Relaxed structures from a DFT study of these cases:
- tricarbonyl(2,3-dimethylbutadiene)ruthenium adsorbed on a full inhibitor layer of trimethoxy(propyl)silane (bound by Si(nPr)(OMe)3 → SiC5H13O2* + CH3O*; 1.7 per nm²) on bare TiN(100)
- the reaction Ru(dmbd)(CO)3 → Ru(dmbd)(CO)2* + CO* (Ru(dmbd)(CO)3 = tricarbonyl(2,3-dimethylbutadiene)ruthenium) at a full inhibitor layer of trimethoxy(propyl)silane (bound by Si(nPr)(OMe)3 → SiC5H13O2* + CH3O*; 1.7 per nm²) on bare TiN(100)
- the reaction [CH3O]* + Ru(dmbd)(CO)3 → [CH3O]Ru(dmbd)(CO)2* + CO (Ru(dmbd)(CO)3 = tricarbonyl(2,3-dimethylbutadiene)ruthenium) at a full inhibitor layer of trimethoxy(propyl)silane (bound by Si(nPr)(OMe)3 → SiC5H13O2* + CH3O*; 1.7 per nm²) on bare TiN(100)
- tricarbonyl(2,3-dimethylbutadiene)ruthenium adsorbed on a full inhibitor layer of trimethoxy(propyl)silane (bound by Si(nPr)(OMe)3 → SiC5H13O2* + CH3O*; 1.7 per nm²), less one molecule per cell, on bare TiN(100)
- the reaction Ru(dmbd)(CO)3 → Ru(CO)3* + dmbd* (Ru(dmbd)(CO)3 = tricarbonyl(2,3-dimethylbutadiene)ruthenium) at a full inhibitor layer of trimethoxy(propyl)silane (bound by Si(nPr)(OMe)3 → SiC5H13O2* + CH3O*; 1.7 per nm²), less one molecule per cell, on bare TiN(100)
- the reaction [CH3O]* + Ru(dmbd)(CO)3 → [CH3O]Ru(dmbd)(CO)2* + CO (Ru(dmbd)(CO)3 = tricarbonyl(2,3-dimethylbutadiene)ruthenium) at a full inhibitor layer of trimethoxy(propyl)silane (bound by Si(nPr)(OMe)3 → SiC5H13O2* + CH3O*; 1.7 per nm²), less one molecule per cell, on bare TiN(100)

They can include metastable forms and reference structures, such as a clean host or a free molecule. Learned potentials proposed many of the starting structures, and made any amorphous part.

A slab (C20H42N80O8RuSi2Ti80), relaxed in r2SCAN+rVV10 with the first 80 atoms held:
233
Lattice="13.3585 0 0 0 13.3585 0 0 0 27.5" pbc="T T F"
N 0 0 6
N 6.679 0 6
Ti 4.676 0.668 6
Ti 11.355 0.668 6
N 2.672 1.336 6
N 9.351 1.336 6
Ti 0.668 2.004 6
Ti 7.347 2.004 6
N 5.343 2.672 6
N 12.023 2.672 6
Ti 3.34 3.34 6
Ti 10.019 3.34 6
N 1.336 4.008 6
N 8.015 4.008 6
Ti 6.011 4.676 6
Ti 12.691 4.676 6
N 4.008 5.343 6
N 10.687 5.343 6
Ti 2.004 6.011 6
Ti 8.683 6.011 6
N 0 6.679 6
N 6.679 6.679 6
Ti 4.676 7.347 6
Ti 11.355 7.347 6
N 2.672 8.015 6
N 9.351 8.015 6
Ti 0.668 8.683 6
Ti 7.347 8.683 6
N 5.343 9.351 6
N 12.023 9.351 6
Ti 3.34 10.019 6
Ti 10.019 10.019 6
N 1.336 10.687 6
N 8.015 10.687 6
Ti 6.011 11.355 6
Ti 12.691 11.355 6
N 4.008 12.023 6
N 10.687 12.023 6
Ti 2.004 12.691 6
Ti 8.683 12.691 6
Ti 0 0 8.112
Ti 6.679 0 8.112
N 4.676 0.668 8.112
N 11.355 0.668 8.112
Ti 2.672 1.336 8.112
Ti 9.351 1.336 8.112
N 0.668 2.004 8.112
N 7.347 2.004 8.112
Ti 5.343 2.672 8.112
Ti 12.023 2.672 8.112
N 3.34 3.34 8.112
N 10.019 3.34 8.112
Ti 1.336 4.008 8.112
Ti 8.015 4.008 8.112
N 6.011 4.676 8.112
N 12.691 4.676 8.112
Ti 4.008 5.343 8.112
Ti 10.687 5.343 8.112
N 2.004 6.011 8.112
N 8.683 6.011 8.112
Ti 0 6.679 8.112
Ti 6.679 6.679 8.112
N 4.676 7.347 8.112
N 11.355 7.347 8.112
Ti 2.672 8.015 8.112
Ti 9.351 8.015 8.112
N 0.668 8.683 8.112
N 7.347 8.683 8.112
Ti 5.343 9.351 8.112
Ti 12.023 9.351 8.112
N 3.34 10.019 8.112
N 10.019 10.019 8.112
Ti 1.336 10.687 8.112
Ti 8.015 10.687 8.112
N 6.011 11.355 8.112
N 12.691 11.355 8.112
Ti 4.008 12.023 8.112
Ti 10.687 12.023 8.112
N 2.004 12.691 8.112
N 8.683 12.691 8.112
N 0.001 0 10.237
N 6.683 0.003 10.245
Ti 4.671 0.682 10.25
Ti 11.371 0.652 10.22
N 9.35 1.336 10.238
Ti 0.658 1.988 10.214
Ti 7.326 1.995 10.205
N 12.027 2.672 10.247
Ti 3.35 3.333 10.236
Ti 10.028 3.334 10.215
N 1.337 4.003 10.236
N 8.001 4 10.241
Ti 5.969 4.667 10.22
Ti 12.688 4.688 10.223
N 10.688 5.35 10.233
Ti 2.022 6.013 10.211
Ti 8.683 6.01 10.232
N 0.008 6.675 10.232
N 6.675 6.677 10.232
Ti 4.671 7.321 10.198
Ti 11.361 7.354 10.201
N 2.672 8.018 10.232
N 9.359 8.02 10.241
Ti 0.645 8.671 10.233
Ti 7.353 8.686 10.216
N 5.347 9.348 10.234
N 12.024 9.354 10.247
Ti 3.347 10.012 10.206
Ti 10.046 10.031 10.226
N 1.334 10.686 10.237
N 8.025 10.686 10.236
Ti 6.023 11.378 10.23
Ti 12.673 11.363 10.222
N 4.004 12.023 10.231
Ti 1.987 12.711 10.201
Ti 8.699 12.689 10.227
N 2.664 1.338 10.266
N 5.339 2.668 10.255
N 4 5.338 10.264
N 10.689 12.027 10.268
Ti 9.446 1.319 12.219
Ti 1.356 3.983 12.218
Ti 8.035 4.095 12.218
Ti 10.654 5.265 12.216
Ti 6.658 6.674 12.217
Ti 2.69 8.038 12.218
Ti 9.252 8.022 12.235
Ti 5.363 9.367 12.222
Ti 1.365 10.681 12.216
Ti 8.047 10.686 12.225
Ti 3.995 12.006 12.212
N 11.348 0.687 12.321
N 0.658 2.03 12.282
Ti 5.202 2.725 12.304
Ti 12.036 2.722 12.317
N 6.013 4.683 12.334
N 12.695 4.686 12.346
Ti 0.124 6.63 12.268
N 4.681 7.369 12.328
Ti 12.05 9.475 12.295
N 2.016 12.648 12.268
Ti 6.648 13.223 12.291
Ti 13.319 13.346 12.347
N 4.657 0.648 12.378
Ti 2.617 1.268 12.37
N 3.31 3.332 12.382
N 10 3.342 12.354
N 2.011 6.017 12.362
N 8.672 6.013 12.402
N 0.681 8.689 12.354
N 7.342 8.682 12.395
N 3.344 10.015 12.385
N 10.017 10.013 12.356
N 6.01 11.333 12.405
N 12.715 11.354 12.353
N 8.694 12.696 12.355
Ti 3.987 5.391 12.528
Ti 10.693 12.035 12.483
N 7.373 2.02 12.659
N 11.313 7.319 12.684
Si 7.055 1.852 14.324
Si 11.718 7.435 14.333
O 2.015 0.904 14.427
O 4.09 5.488 14.405
O 6.789 0.209 14.501
C 0.898 0.392 14.516
O 5.6 2.632 14.51
O 11.92 2.825 14.509
O 13.232 6.752 14.482
O 11.95 9.076 14.517
O 10.922 12.12 14.451
H 8.739 7.528 14.72
H 9.3 10.863 14.702
H 5.534 6.894 14.869
C 11.875 1.744 15.056
H 6.01 5.191 15.103
H 9.31 1.917 15.189
H 8.602 3.504 15.178
H 13.168 4.784 15.172
H 1.404 5.599 15.195
C 5.166 5.896 15.18
H 4.93 12.938 15.171
H 0.501 9.31 15.304
C 9.88 11.622 15.25
Ru 12.632 0.154 15.393
C 0.334 5.72 15.372
H 10.381 5.684 15.378
H 12.787 10.743 15.358
H 3.999 1.692 15.453
C 8.387 2.46 15.457
H 4.009 3.47 15.475
C 12.838 9.66 15.48
H 6.301 11.839 15.476
C 5.983 12.882 15.46
C 4.624 2.577 15.568
C 10.561 6.746 15.607
H 9.19 12.422 15.556
C 9.229 7.499 15.705
H 9.418 8.542 15.981
H 4.883 5.973 16.239
H 10.269 11.138 16.152
H 0.834 2.127 16.428
H 8.032 5.833 16.397
H 0.17 6.026 16.407
H 5.129 2.566 16.536
H 12.523 9.391 16.491
H 6.112 13.317 16.453
H 11.058 6.746 16.586
C 8.265 6.859 16.694
C 0.548 1.14 16.814
H 7.326 7.412 16.754
H 1.491 0.583 16.905
C 8.197 2.37 16.976
H 10.654 13.101 17.147
H 8.009 1.329 17.261
H 7.313 2.941 17.278
C 11.74 12.997 17.273
H 10.312 2.303 17.458
H 9.622 3.927 17.457
H 11.927 11.926 17.473
C 9.424 2.884 17.721
H 8.702 6.822 17.695
C 13.276 1.251 18.165
C 12.214 0.478 18.41
H 0.614 3.195 18.738
H 9.289 2.831 18.803
C 0.601 2.171 19.128
H 1.65 1.882 19.26
H 10.414 0.578 19.569
C 11.477 0.354 19.708
H 0.132 2.191 20.112
H 11.525 12.682 20.078
H 11.861 1.01 20.49
